Relaxed structures: P63/mcm Ti5Si3(0001) on P6/mmm YGa2(0001)

1 cell of Ti5Si3(0001) on 3 of YGa2(0001), with [2-1-10] along [1-100]; the film is strained by −3.1% and −3.1% in the plane and +1.5% along its normal. The learned potential PET-MAD placed the film on the substrate, for up to three pairs of terminations. DFT then relaxed up to 6 Å on each side of the interface, with the rest of the substrate held and the rest of the film rigid, and the same atoms of each slab alone.

The interface (18 Ga, 15 Si, 25 Ti and 9 Y atoms), relaxed in r2SCAN+rVV10:
67
Lattice="0 7.2119 0 -6.2457 -3.606 0 0 0 38.4" pbc="T T F"
Y -4.172 -0.003 7.67
Y -0.008 -0.003 7.67
Y -2.09 3.603 7.67
Ga -2.085 1.2 9.566
Ga -4.166 2.401 9.573
Ga -0.002 2.401 9.573
Ga -4.167 4.806 9.566
Ga -0.003 4.806 9.566
Ga -2.084 6.006 9.573
Y -4.165 -0.003 11.624
Y -2.083 3.603 11.624
Y -0.001 7.209 11.624
Ga -2.083 1.203 13.487
Ga -4.164 4.805 13.487
Ga -0.004 4.804 13.487
Ga -4.165 2.402 13.809
Ga -0.002 2.402 13.813
Ga -2.083 6.007 13.81
Y -4.164 -0.003 15.666
Y -2.085 3.605 15.687
Y 0 7.209 15.667
Ga -4.339 -2.304 17.544
Ga -2.08 1.004 17.542
Ga -6.079 1.295 17.54
Ga -3.848 2.585 18.117
Ga -2.083 5.632 18.133
Ga -0.338 2.597 18.153
Ti -4.165 -0.003 19.09
Ti -0.002 0.001 19.09
Si -2.082 -0.719 20.537
Ti -2.079 1.858 20.503
Si -4.581 2.162 20.529
Ti -3.596 4.48 20.498
Ti -0.567 4.477 20.508
Si -5.821 -1.448 20.552
Ti -4.162 0.006 21.718
Ti -0.001 7.205 21.718
Si -4.552 -2.18 23.013
Si -2.08 0.754 23.023
Si -5.858 1.425 23.027
Ti -3.621 2.717 23.035
Ti -0.539 2.715 23.037
Ti -2.082 5.384 23.037
Ti -4.161 -0.002 24.32
Ti -6.243 3.606 24.321
Si -5.866 -1.42 25.612
Si -2.08 -0.765 25.613
Ti -2.077 1.82 25.612
Si -4.54 2.184 25.613
Ti -3.628 4.496 25.614
Ti -0.536 4.501 25.613
Ti -4.164 -0.001 26.907
Ti -6.243 3.607 26.906
Si -4.551 -2.179 28.207
Si -2.082 0.755 28.201
Si -5.857 1.426 28.205
Ti -3.622 2.716 28.169
Ti -0.541 2.716 28.17
Ti -2.08 5.386 28.17
Ti -4.16 0.001 29.61
Ti -0.001 0.001 29.61
Ti -2.08 1.866 30.625
Ti -3.587 4.476 30.627
Ti -0.572 4.48 30.629
Si -5.87 -1.416 30.74
Si -2.082 -0.769 30.747
Si -4.536 2.19 30.741

The strained slab of P63/mcm Ti5Si3(0001) alone (15 Si and 25 Ti atoms), relaxed in r2SCAN+rVV10:
40
Lattice="0 7.2119 0 -6.2457 -3.606 0 0 0 25.6" pbc="T T F"
Ti -4.157 0.002 6.97
Ti -6.238 3.608 6.971
Si -5.846 -1.427 8.172
Si -2.075 -0.748 8.174
Si -4.548 2.181 8.174
Ti -2.075 1.819 8.491
Ti -3.621 4.5 8.492
Ti -0.525 4.504 8.489
Ti -4.157 0.002 9.553
Ti -6.239 3.608 9.553
Si -4.536 -2.183 10.916
Si -2.076 0.768 10.915
Si -5.862 1.422 10.915
Ti -3.628 2.712 10.902
Ti -0.526 2.713 10.901
Ti -2.076 5.4 10.902
Ti -4.158 0.003 12.185
Ti -6.24 3.607 12.185
Si -5.862 -1.417 13.482
Si -2.076 -0.762 13.482
Ti -2.073 1.823 13.481
Si -4.536 2.187 13.482
Ti -3.624 4.498 13.483
Ti -0.532 4.504 13.482
Ti -6.239 -3.602 14.775
Ti -4.16 0.002 14.776
Ti -3.618 2.719 16.038
Ti -0.537 2.719 16.039
Ti -2.076 5.389 16.039
Si -4.547 -2.176 16.076
Si -2.078 0.757 16.07
Si -5.853 1.429 16.074
Ti -6.243 -3.602 17.479
Ti -4.156 0.004 17.48
Ti -2.076 1.869 18.495
Ti -3.583 4.479 18.496
Ti -0.568 4.483 18.498
Si -5.866 -1.414 18.609
Si -2.078 -0.766 18.616
Si -4.532 2.193 18.61

The interface (18 Ga, 15 Si, 25 Ti and 9 Y atoms), relaxed in r2SCAN+rVV10:
67
Lattice="0 7.2119 0 -6.2457 -3.606 0 0 0 38.4" pbc="T T F"
Ga -2.087 1.198 7.342
Ga -4.168 2.399 7.348
Ga -0.004 2.399 7.348
Ga -4.168 4.804 7.342
Ga -0.005 4.804 7.342
Ga -2.086 6.005 7.348
Y -4.164 -0.003 9.162
Y -2.082 3.603 9.162
Y 0 7.209 9.162
Ga -4.165 -2.405 11.197
Ga -2.083 1.201 11.197
Ga -4.165 2.402 11.212
Ga -0.001 2.402 11.212
Ga -0.001 4.807 11.197
Ga -2.083 6.008 11.212
Y -4.163 -0.001 13.214
Y -0.002 0 13.22
Y -2.082 3.608 13.22
Ga -6.24 -1.194 15.087
Ga -2.09 -1.194 15.087
Ga -4.166 2.398 15.085
Ga -4.165 4.782 15.449
Ga -2.059 1.22 15.456
Ga -0.024 4.825 15.46
Y -4.162 -0.001 17.151
Y -6.244 -3.598 17.359
Y -2.085 3.612 17.359
Si -0.363 2.206 19.326
Si -4.166 2.837 19.335
Si -1.724 5.813 19.319
Ti -4.166 -1.756 19.691
Ti -5.699 0.898 19.686
Ti -2.634 0.898 19.688
Ti -0.006 0.011 20.652
Ti -2.08 3.62 20.652
Ti -5.726 -0.889 22.016
Ti -2.608 -0.888 22.014
Ti -4.166 1.813 22.017
Si -1.702 1.435 22.062
Si -4.166 4.378 22.061
Si -0.383 5.04 22.064
Ti -0.003 0.013 23.332
Ti -2.085 3.619 23.332
Ti -4.163 -1.772 24.628
Ti -5.714 0.903 24.63
Ti -2.622 0.908 24.629
Si -0.381 2.198 24.629
Si -4.167 2.854 24.629
Si -1.707 5.806 24.629
Ti -0.004 0.012 25.921
Ti -2.084 3.621 25.92
Ti -5.711 -0.879 27.22
Ti -2.623 -0.88 27.222
Si -1.703 1.435 27.181
Ti -4.165 1.795 27.221
Si -4.167 4.38 27.18
Si -0.384 5.041 27.182
Ti -0.004 0.013 28.54
Ti -2.085 3.621 28.54
Ti -4.166 -1.755 29.632
Ti -5.7 0.898 29.632
Ti -2.634 0.901 29.633
Si -0.402 2.187 29.9
Si -4.168 2.881 29.897
Si -1.685 5.794 29.898
Ti -0.005 0.014 31.119
Ti -2.087 3.62 31.119

The strained slab of P63/mcm Ti5Si3(0001) alone (15 Si and 25 Ti atoms), relaxed in r2SCAN+rVV10:
40
Lattice="0 7.2119 0 -6.2457 -3.606 0 0 0 25.6" pbc="T T F"
Si -0.354 2.221 6.901
Si -4.166 2.83 6.898
Si -1.732 5.827 6.91
Ti -4.167 -1.777 7.137
Ti -5.722 0.918 7.133
Ti -2.61 0.919 7.136
Ti 0.001 0.022 8.084
Ti -2.086 3.623 8.084
Si -1.693 1.447 9.533
Si -4.166 4.376 9.534
Si -0.394 5.054 9.528
Ti -5.713 -0.873 9.555
Ti -2.621 -0.872 9.558
Ti -4.166 1.805 9.554
Ti -0.003 0.018 10.822
Ti -2.083 3.626 10.822
Ti -4.163 -1.766 12.121
Ti -5.714 0.91 12.123
Ti -2.622 0.915 12.122
Si -0.38 2.204 12.122
Si -4.166 2.861 12.123
Si -1.706 5.812 12.122
Ti -0.004 0.019 13.414
Ti -2.084 3.627 13.413
Ti -5.711 -0.873 14.714
Ti -2.622 -0.873 14.715
Si -1.703 1.442 14.674
Ti -4.165 1.802 14.714
Si -4.167 4.387 14.673
Si -0.383 5.048 14.675
Ti -0.003 0.02 16.033
Ti -2.085 3.628 16.033
Ti -4.165 -1.748 17.125
Ti -5.699 0.905 17.125
Ti -2.634 0.907 17.126
Si -0.402 2.194 17.393
Si -4.168 2.888 17.39
Si -1.685 5.8 17.391
Ti -0.005 0.021 18.613
Ti -2.087 3.627 18.613

The interface (18 Ga, 15 Si, 25 Ti and 9 Y atoms), relaxed in r2SCAN+rVV10:
67
Lattice="0 7.2119 0 -6.2457 -3.606 0 0 0 38.4" pbc="T T F"
Y -4.172 -0.003 7.079
Y -0.008 -0.003 7.079
Y -2.09 3.603 7.079
Ga -2.085 1.2 8.974
Ga -4.166 2.401 8.981
Ga -0.002 2.401 8.981
Ga -4.167 4.806 8.974
Ga -0.003 4.806 8.974
Ga -2.084 6.006 8.981
Y -4.165 -0.003 11.032
Y -2.083 3.603 11.032
Y -0.001 7.209 11.032
Ga -4.166 -2.405 12.895
Ga -2.084 1.199 12.893
Ga 0 4.806 12.893
Ga -6.243 -1.205 13.202
Ga -2.083 -1.201 13.209
Ga -4.167 2.399 13.21
Y -4.16 0 15.115
Y -2.081 3.604 15.086
Y -0.002 7.208 15.121
Ga -2.176 1.292 16.945
Ga -0.028 4.681 16.945
Ga -4.04 4.845 16.944
Ga -6.184 -1.406 17.453
Ga -1.937 -1.048 17.457
Ga -4.37 2.453 17.459
Ti -2.082 3.607 18.428
Si -2.539 -1.435 19.835
Si -6.22 -0.691 19.835
Ti -1.488 0.883 19.784
Si -3.735 2.129 19.838
Ti -4.738 4.453 19.781
Ti -0.022 5.481 19.781
Ti -4.163 0.001 20.999
Ti -2.081 3.607 21.032
Si -3.785 -2.179 22.325
Si -6.24 0.763 22.327
Si -2.465 1.419 22.329
Ti -0.004 1.782 22.367
Ti -4.703 2.722 22.368
Ti -1.538 6.319 22.367
Ti -4.164 0.001 23.63
Ti -2.082 3.608 23.624
Ti -4.701 -2.709 24.924
Si -2.46 -1.42 24.924
Ti -1.548 0.891 24.925
Ti -6.242 1.822 24.923
Si -3.786 2.188 24.924
Si 0 2.843 24.924
Ti -4.163 0.003 26.211
Ti -2.083 3.606 26.215
Si -3.789 -2.167 27.485
Si -6.231 0.76 27.485
Si -2.474 1.411 27.49
Ti -0.005 1.785 27.509
Ti -4.697 2.719 27.508
Ti -1.544 6.315 27.511
Ti -2.083 3.61 28.797
Ti -4.166 0.003 28.923
Ti -1.508 0.891 29.905
Ti -4.723 4.47 29.904
Ti -0.016 5.468 29.902
Si -2.487 -1.436 30.177
Si -3.756 2.175 30.174
Si -0.006 2.877 30.174
Ti -2.085 3.61 31.353

The strained slab of P63/mcm Ti5Si3(0001) alone (15 Si and 25 Ti atoms), relaxed in r2SCAN+rVV10:
40
Lattice="0 7.2119 0 -6.2457 -3.606 0 0 0 25.92" pbc="T T F"
Ti -2.081 3.604 6.504
Si -2.463 -1.409 7.652
Si -6.23 -0.767 7.65
Si -3.788 2.172 7.66
Ti -1.541 0.91 7.979
Ti -4.677 4.489 7.983
Ti -0.014 5.419 7.982
Ti -4.163 -0.005 8.925
Ti -2.077 3.607 9.057
Si -3.788 -2.168 10.389
Si -6.225 0.761 10.389
Si -2.472 1.407 10.385
Ti -0.006 1.793 10.366
Ti -4.686 2.717 10.367
Ti -1.547 6.307 10.365
Ti -4.161 -0.001 11.669
Ti -2.079 3.605 11.656
Ti -4.699 -2.711 12.963
Si -6.244 -0.765 12.963
Ti -1.546 0.889 12.964
Ti -6.24 1.82 12.962
Si -3.784 2.186 12.962
Si -2.458 5.79 12.962
Ti -4.161 0.001 14.249
Ti -2.081 3.605 14.253
Si -3.787 -2.169 15.523
Si -6.229 0.759 15.524
Si -2.472 1.409 15.528
Ti -0.003 1.784 15.548
Ti -4.695 2.717 15.547
Ti -1.542 6.313 15.549
Ti -2.081 3.608 16.835
Ti -4.164 0.001 16.962
Ti -1.506 0.889 17.943
Ti -4.721 4.468 17.942
Ti -0.014 5.466 17.94
Si -3.754 2.173 18.212
Si -0.004 2.875 18.213
Si -2.485 5.774 18.215
Ti -2.083 3.609 19.391
